Relaxed structures: Pm-3n Nb3Sn(100) on P43212 ZnP2(001)

1 cell of Nb3Sn(100) on 1 of ZnP2(001), with [010] along [100]; the film is strained by −4.8% and −4.8% in the plane and +3.7% along its normal. The learned potential PET-MAD placed the film on the substrate, for up to three pairs of terminations. DFT then relaxed up to 6 Å on each side of the interface, with the rest of the substrate held and the rest of the film rigid, and the same atoms of each slab alone.

The interface (15 Nb, 16 P, 5 Sn and 8 Zn atoms), relaxed in r2SCAN+rVV10:
44
Lattice="5.0366 0 0 0 5.0366 0 0 0 43.2" pbc="T T F"
P 3.63 1.012 6.604
Zn 2.032 4.403 7.011
P 0.034 0.035 7.998
P 2.632 2.392 7.953
P 0.971 1.59 9.196
Zn 4.339 3.268 9.343
Zn 1.743 0.681 11.196
P 3.431 4.037 11.35
P 4.995 4.94 12.544
P 2.56 2.422 12.578
P 4.124 1.519 13.772
Zn 0.775 3.2 13.926
Zn 3.2 0.775 15.787
P 1.519 4.124 15.941
P 2.422 2.56 17.135
P 4.94 4.995 17.17
P 4.041 3.426 18.378
Zn 0.684 1.75 18.5
Zn 3.315 4.337 20.428
P 1.573 0.943 20.487
P 2.532 2.484 21.714
P 0.145 4.968 21.782
Zn 4.069 1.551 23.154
P 1.282 2.708 23.505
Nb 1.143 0.105 24.122
Sn 3.701 5.014 25.597
Nb 2.435 2.514 25.725
Nb 5.027 2.511 25.76
Nb 1.207 5.031 26.971
Nb 3.749 1.222 28.309
Sn 1.233 2.531 28.446
Nb 3.756 3.834 28.45
Nb 1.233 0.025 29.777
Sn 3.752 0.032 31.151
Nb 2.462 2.549 31.151
Nb 0.006 2.55 31.152
Nb 1.233 0.034 32.521
Sn 1.232 2.553 33.803
Nb 3.749 1.263 33.92
Nb 3.75 3.839 33.919
Nb 1.232 0.034 35.309
Nb 0.052 2.55 36.429
Nb 2.41 2.551 36.433
Sn 3.749 0.034 36.721

The strained slab of Pm-3n Nb3Sn(100) alone (15 Nb and 5 Sn atoms), relaxed in r2SCAN+rVV10:
20
Lattice="5.0366 0 0 0 5.0366 0 0 0 25.6" pbc="T T F"
Nb 1.27 0.046 6.617
Sn 3.788 0.048 7.795
Nb 0.089 2.566 7.939
Nb 2.451 2.566 7.942
Nb 1.269 0.049 9.201
Nb 3.789 1.261 10.598
Nb 3.789 3.872 10.598
Sn 1.271 2.567 10.663
Nb 1.27 0.048 12.013
Sn 3.788 0.049 13.373
Nb 0.043 2.568 13.374
Nb 2.498 2.567 13.373
Nb 1.27 0.052 14.743
Sn 1.268 2.571 16.025
Nb 3.786 1.281 16.142
Nb 3.787 3.857 16.14
Nb 1.269 0.052 17.531
Nb 0.088 2.568 18.651
Nb 2.447 2.569 18.655
Sn 3.786 0.052 18.942

The interface (15 Nb, 16 P, 5 Sn and 8 Zn atoms), relaxed in r2SCAN+rVV10:
44
Lattice="5.0366 0 0 0 5.0366 0 0 0 44.8" pbc="T T F"
P 3.63 1.012 7.087
Zn 2.032 4.403 7.494
P 2.632 2.392 8.437
P 0.034 0.035 8.482
P 0.971 1.59 9.68
Zn 4.339 3.268 9.826
Zn 1.743 0.681 11.679
P 3.431 4.037 11.833
P 4.995 4.94 13.027
P 2.56 2.422 13.062
P 4.124 1.519 14.256
Zn 0.775 3.2 14.41
Zn 3.2 0.775 16.271
P 1.519 4.124 16.425
P 2.422 2.56 17.619
P 4.94 4.995 17.654
P 4.044 3.423 18.858
Zn 0.684 1.746 18.98
Zn 3.302 4.271 20.918
P 1.593 0.936 20.957
P 0.047 0.091 22.236
P 2.485 2.483 22.259
P 1.037 3.584 23.41
Zn 3.99 1.515 23.902
Nb 2.549 3.635 25.599
Sn 1.273 1.069 25.677
Nb 5.015 3.557 25.705
Nb 3.777 1.077 26.829
Nb 1.252 2.307 28.34
Sn 3.764 3.605 28.354
Nb 1.25 4.901 28.369
Nb 3.777 1.089 29.687
Sn 1.257 1.091 31.077
Nb 2.548 3.611 31.076
Nb 5.003 3.608 31.077
Nb 3.775 1.091 32.449
Nb 1.256 2.319 33.84
Sn 3.777 3.609 33.76
Nb 1.258 4.901 33.84
Nb 3.774 1.09 35.236
Nb 2.594 3.61 36.474
Nb 4.952 3.61 36.482
Sn 1.254 1.091 36.656
Nb 3.773 1.091 37.799

The strained slab of Pm-3n Nb3Sn(100) alone (15 Nb and 5 Sn atoms), relaxed in r2SCAN+rVV10:
20
Lattice="5.0366 0 0 0 5.0366 0 0 0 25.6" pbc="T T F"
Sn 1.264 1.066 6.575
Nb 2.58 3.585 6.944
Nb 4.981 3.585 6.941
Nb 3.783 1.067 8.022
Nb 1.265 2.29 9.435
Nb 1.265 4.881 9.437
Sn 3.783 3.586 9.57
Nb 3.782 1.067 10.86
Sn 1.264 1.068 12.222
Nb 2.555 3.588 12.221
Nb 5.01 3.585 12.221
Nb 3.782 1.068 13.593
Sn 3.784 3.586 14.904
Nb 1.263 2.296 14.984
Nb 1.264 4.879 14.984
Nb 3.781 1.067 16.381
Nb 2.601 3.587 17.619
Nb 4.958 3.588 17.626
Sn 1.261 1.069 17.8
Nb 3.78 1.068 18.943
